Relaxed structures: P42/mnm TiO2(101) on P21 Te2O5(001)

1 cell of TiO2(101) on 1 of Te2O5(001), with [010] along [010]; the film is strained by +2.0% and −1.6% in the plane and −0.1% along its normal. The learned potential PET-MAD placed the film on the substrate, for up to three pairs of terminations. DFT then relaxed up to 6 Å on each side of the interface, with the rest of the substrate held and the rest of the film rigid, and the same atoms of each slab alone.

The interface (62 O, 12 Te and 16 Ti atoms), relaxed in r2SCAN+rVV10:
90
Lattice="4.6808 0 0 0 5.3706 0 0 0 56" pbc="T T F"
O 1.762 0.84 6.657
Te 0.272 1.297 7.542
O 0.951 2.681 8.77
O 0.422 5.297 8.924
O 2.999 1.237 9.742
O 3.069 3.908 9.778
Te 1.829 2.623 10.454
Te 4.152 5.284 10.602
O 0.676 1.296 11.298
O 0.733 3.983 11.273
O 2.795 2.541 12.114
O 3.325 5.239 12.295
Te 2.35 1.25 13.475
O 3.993 1.565 14.311
O 1.652 2.97 14.409
Te 0.009 3.286 15.245
O 0.985 4.667 16.424
O 0.438 2.013 16.607
O 3.051 0.617 17.446
O 3.064 3.296 17.408
Te 1.836 4.66 18.077
Te 4.176 1.944 18.27
O 0.71 0.617 18.901
O 0.724 3.308 18.939
O 2.779 4.591 19.739
O 3.325 1.937 19.922
Te 2.35 3.318 21.102
O 3.993 3.634 21.938
O 1.652 5.039 22.036
Te 0.009 5.354 22.872
O 0.968 1.328 24.095
O 0.426 4.042 24.213
O 3.088 2.559 25.075
O 3.001 5.272 25.062
Te 1.823 1.294 25.761
Te 4.166 3.942 25.872
O 0.743 2.676 26.545
O 0.638 5.347 26.574
O 2.692 1.231 27.498
O 3.263 3.865 27.492
Te 2.289 5.136 28.717
O 3.938 5.312 29.589
O 1.618 0.968 30.443
O 1.241 3.673 30.644
Ti 0.119 5.008 31.243
Ti 2.32 2.343 31.431
O 3.95 1.366 32.02
O 3.424 3.977 32.038
O 1.055 5.199 33.017
O 1.583 2.475 33.077
Ti 0.059 1.369 33.742
Ti 2.458 4.127 33.756
O 3.362 0.245 34.508
O 3.919 2.929 34.511
O 1.01 1.404 35.505
O 1.579 4.091 35.479
Ti 2.447 0.281 36.241
Ti 0.104 2.968 36.242
O 3.35 1.822 36.995
O 3.881 4.51 36.995
O 1.539 0.321 37.969
O 1.01 3.007 37.969
Ti 2.447 1.858 38.724
Ti 0.104 4.545 38.725
O 3.881 0.716 39.478
O 3.35 3.399 39.478
O 1.539 1.898 40.452
O 1.01 4.584 40.452
Ti 0.104 0.751 41.208
Ti 2.447 3.435 41.206
O 3.881 2.292 41.961
O 3.35 4.976 41.961
O 1.01 0.79 42.935
O 1.539 3.475 42.935
Ti 0.104 2.327 43.69
Ti 2.447 5.012 43.69
O 3.323 1.181 44.443
O 3.906 3.865 44.442
O 1.002 2.335 45.431
O 1.546 5.021 45.432
Ti 2.345 1.181 46.206
Ti 0.207 3.866 46.208
O 3.875 0.096 46.866
O 3.353 2.782 46.864
O 1.551 1.256 47.927
O 0.998 3.94 47.926
Ti 4.563 0.216 48.544
Ti 2.665 2.9 48.541
O 3.823 1.663 49.336
O 3.408 4.346 49.336

The strained slab of P42/mnm TiO2(101) alone (32 O and 16 Ti atoms), relaxed in r2SCAN+rVV10:
48
Lattice="4.6808 0 0 0 5.3706 0 0 0 32" pbc="T T F"
O 1.48 0.935 6.634
O 1.089 3.621 6.634
Ti 2.246 2.37 7.411
Ti 0.323 5.056 7.412
O 3.902 1.36 8.046
O 3.347 4.046 8.046
O 1.556 2.49 9.099
O 1.013 5.176 9.099
Ti 0.024 1.415 9.762
Ti 2.546 4.1 9.761
O 3.346 0.265 10.535
O 3.903 2.95 10.536
O 0.993 1.413 11.521
O 1.575 4.098 11.521
Ti 2.456 0.275 12.274
Ti 0.114 2.961 12.275
O 3.359 1.816 13.029
O 3.89 4.503 13.029
O 1.548 0.315 14.003
O 1.02 3.001 14.003
Ti 2.456 1.852 14.757
Ti 0.114 4.538 14.758
O 3.89 0.709 15.512
O 3.359 3.393 15.512
O 1.548 1.892 16.486
O 1.02 4.578 16.486
Ti 0.114 0.744 17.241
Ti 2.456 3.429 17.24
O 3.89 2.286 17.995
O 3.359 4.97 17.995
O 1.02 0.784 18.968
O 1.548 3.469 18.969
Ti 0.114 2.321 19.724
Ti 2.456 5.005 19.723
O 3.332 1.174 20.477
O 3.915 3.859 20.476
O 1.011 2.329 21.465
O 1.555 5.014 21.465
Ti 2.354 1.174 22.24
Ti 0.216 3.86 22.242
O 3.884 0.09 22.899
O 3.362 2.776 22.898
O 1.56 1.249 23.961
O 1.007 3.934 23.96
Ti 4.572 0.209 24.578
Ti 2.674 2.893 24.575
O 3.832 1.656 25.369
O 3.417 4.34 25.37
